Relaxed structures: P-31m Ta2N(10-10) on P63/mmc Ru(10-11)

2 cells of Ta2N(10-10) on 4 of Ru(10-11), with [1-210] along [1-210]; the film is strained by +2.3% and −1.2% in the plane and −0.1% along its normal. The learned potential PET-MAD placed the film on the substrate, for up to three pairs of terminations. DFT then relaxed up to 6 Å on each side of the interface, with the rest of the substrate held and the rest of the film rigid, and the same atoms of each slab alone.

The interface (18 N, 48 Ru and 36 Ta atoms), relaxed in r2SCAN+rVV10:
102
Lattice="-5.3983 0 0 0 -9.7305 0 0 0 38.4" pbc="T T F"
Ru -2.7 -5.038 6.969
Ru -0.001 -5.038 6.969
Ru -4.05 -0.173 6.969
Ru -1.351 -0.173 6.969
Ru -4.049 -7.259 7.254
Ru -1.35 -7.259 7.254
Ru -2.699 -2.393 7.254
Ru 0 -2.393 7.254
Ru -2.701 -8.813 8.925
Ru -0.002 -8.813 8.925
Ru -4.051 -3.947 8.925
Ru -1.352 -3.947 8.925
Ru -2.7 -6.187 9.23
Ru 0 -6.187 9.23
Ru -4.049 -1.321 9.23
Ru -1.35 -1.321 9.23
Ru -4.049 -7.674 10.979
Ru -1.35 -7.674 10.979
Ru -2.7 -2.808 10.979
Ru -0.001 -2.808 10.979
Ru -4.049 -5.054 11.316
Ru -1.35 -5.054 11.316
Ru -2.7 -0.189 11.316
Ru 0 -0.189 11.316
Ru -2.696 -6.55 13.001
Ru -5.395 -6.544 13.026
Ru -4.052 -1.671 13.011
Ru -1.347 -1.671 13.016
Ru -2.686 -3.914 13.344
Ru -4.046 -8.783 13.354
Ru -1.36 -8.781 13.352
Ru -0.001 -3.917 13.358
Ru -4.01 -5.356 15.043
Ru -1.349 -5.419 15.065
Ru -2.7 -0.512 15.08
Ru -0.025 -0.53 15.063
Ru -2.716 -7.655 15.38
Ru -3.985 -2.764 15.42
Ru -1.37 -2.792 15.409
Ru -0.023 -7.645 15.46
Ru -5.325 -4.293 17.005
Ru -4.118 -9.172 17.054
Ru -1.443 -9.149 17.179
Ru -2.586 -4.3 17.197
Ru -1.333 -6.578 17.435
Ru -3.994 -6.48 17.383
Ru -0.034 -1.744 17.354
Ru -2.691 -1.652 17.455
Ta -3.857 -3.08 19.284
N -1.936 -9.043 19.369
Ta -3.711 -7.957 19.36
Ta -0.252 -5.27 19.383
N -2.08 -4.194 19.381
Ta -0.163 -0.368 19.42
Ta -1.097 -7.782 20.818
N -4.713 -6.632 20.78
Ta -2.913 -5.46 20.78
Ta -1.16 -2.91 20.756
N -4.706 -1.763 20.786
Ta -2.87 -0.589 20.786
N -2.006 -9.05 22.334
Ta -0.227 -5.415 22.342
N -2.024 -4.181 22.314
Ta -3.824 -2.957 22.32
Ta -3.809 -7.818 22.355
Ta -0.21 -0.568 22.358
N -4.715 -9.053 23.863
Ta -1.127 -7.83 23.873
Ta -2.908 -5.412 23.858
N -4.718 -4.182 23.857
Ta -1.133 -2.959 23.859
Ta -2.908 -0.548 23.864
Ta -3.832 -7.814 25.376
N -2.017 -6.617 25.377
Ta -0.207 -5.419 25.379
Ta -3.832 -2.949 25.376
N -2.017 -1.752 25.377
Ta -0.207 -0.554 25.379
N -4.718 -9.051 26.897
Ta -1.131 -7.829 26.898
Ta -2.907 -5.408 26.895
N -4.718 -4.186 26.897
Ta -1.131 -2.964 26.898
Ta -2.907 -0.543 26.895
N -2.019 -9.05 28.433
Ta -3.835 -7.82 28.414
Ta -0.205 -5.417 28.412
N -2.019 -4.185 28.433
Ta -3.835 -2.955 28.414
Ta -0.205 -0.551 28.412
Ta -2.942 -5.434 29.949
Ta -2.942 -0.569 29.949
Ta -1.092 -7.805 29.955
N -4.715 -6.617 30.017
Ta -1.092 -2.94 29.955
N -4.715 -1.752 30.017
Ta -3.762 -8.04 31.32
Ta -0.272 -5.196 31.313
Ta -3.762 -3.175 31.32
Ta -0.272 -0.33 31.313
N -2.021 -9.055 31.462
N -2.021 -4.19 31.462

The strained slab of P-31m Ta2N(10-10) alone (18 N and 36 Ta atoms), relaxed in r2SCAN+rVV10:
54
Lattice="-5.3983 0 0 0 -9.7305 0 0 0 25.6" pbc="T T F"
N -1.997 -9.066 6.776
N -1.996 -4.2 6.776
Ta -3.718 -8.02 6.882
Ta -0.275 -5.247 6.882
Ta -3.718 -3.154 6.882
Ta -0.275 -0.382 6.882
Ta -1.086 -7.812 8.207
N -4.696 -6.633 8.165
Ta -2.907 -5.456 8.208
Ta -1.086 -2.946 8.208
N -4.696 -1.768 8.164
Ta -2.907 -0.591 8.208
Ta -3.812 -7.84 9.744
Ta -0.18 -5.427 9.744
Ta -3.812 -2.974 9.744
Ta -0.18 -0.562 9.745
N -1.996 -9.066 9.763
N -1.996 -4.201 9.763
N -4.696 -9.066 11.29
Ta -1.111 -7.84 11.28
Ta -2.882 -5.427 11.28
N -4.696 -4.201 11.29
Ta -1.111 -2.974 11.28
Ta -2.882 -0.562 11.28
Ta -3.81 -7.83 12.799
N -1.995 -6.633 12.8
Ta -0.185 -5.435 12.802
Ta -3.81 -2.965 12.799
N -1.995 -1.768 12.8
Ta -0.185 -0.57 12.802
N -4.696 -9.066 14.32
Ta -1.109 -7.845 14.321
Ta -2.885 -5.424 14.318
N -4.696 -4.201 14.32
Ta -1.109 -2.979 14.321
Ta -2.885 -0.558 14.318
Ta -3.813 -7.836 15.836
Ta -0.183 -5.432 15.835
Ta -3.813 -2.971 15.836
Ta -0.183 -0.567 15.835
N -1.997 -9.066 15.856
N -1.997 -4.201 15.856
Ta -1.07 -7.821 17.378
N -4.693 -6.633 17.439
Ta -2.92 -5.45 17.372
Ta -1.07 -2.955 17.378
N -4.693 -1.768 17.439
Ta -2.92 -0.585 17.372
Ta -3.74 -8.056 18.743
Ta -0.25 -5.211 18.736
Ta -3.74 -3.191 18.743
Ta -0.25 -0.346 18.736
N -1.999 -9.07 18.884
N -1.999 -4.205 18.884
